Relaxed surfaces of Ag2HgGeSe4 (I-4)

Miller indices refer to the conventional cell with roughly a = 6.2 Å, c = 11.0 Å. A slab's termination, or an adsorbate's site, needn't be the most stable one. Unless it was free, the lattice is the bulk crystal's, which may come from another functional.

A (103) slab (8 Ag, 4 Ge, 4 Hg and 16 Se atoms), relaxed in r2SCAN+rVV10 with the first 12 atoms held:
32
Lattice="6.0288 0 0 -3.0144 10.7202 0 0 0 26.9126" pbc="T T F"
Ag 3.014 0.549 11.247
Se 1.368 2.62 11.516
Hg 3.014 4.637 12.056
Se 1.602 6.853 12.471
Ge 3.014 8.726 12.866
Se 1.646 10.636 13.237
Ag 0 2.095 13.675
Se 4.426 4.075 14.239
Ag 0 6.183 14.485
Se -1.646 8.254 14.754
Hg 0 10.272 15.294
Se 1.602 1.767 15.708
Se 0.997 3.366 7.568
Se 1.377 7.586 7.764
Ag 2.901 2.03 8.385
Ag 2.497 5.311 8.524
Se 4.852 0.864 9.338
Hg 2.991 8.569 9.278
Ge -0.083 2.942 9.599
Se -1.366 4.96 10.008
Ag 0.446 6.93 10.08
Se -1.399 8.984 11.118
Ge 3.043 3.594 16.103
Se 1.827 5.661 16.38
Ag 3.395 7.694 17.145
Se 1.444 9.567 17.443
Ag -0.151 1.198 17.724
Hg -0.231 5.213 17.813
Se 4.208 3.21 18.141
Ge -0.494 9.362 18.727
Se -1.244 7.239 19.292
Se 1.533 0.407 19.633
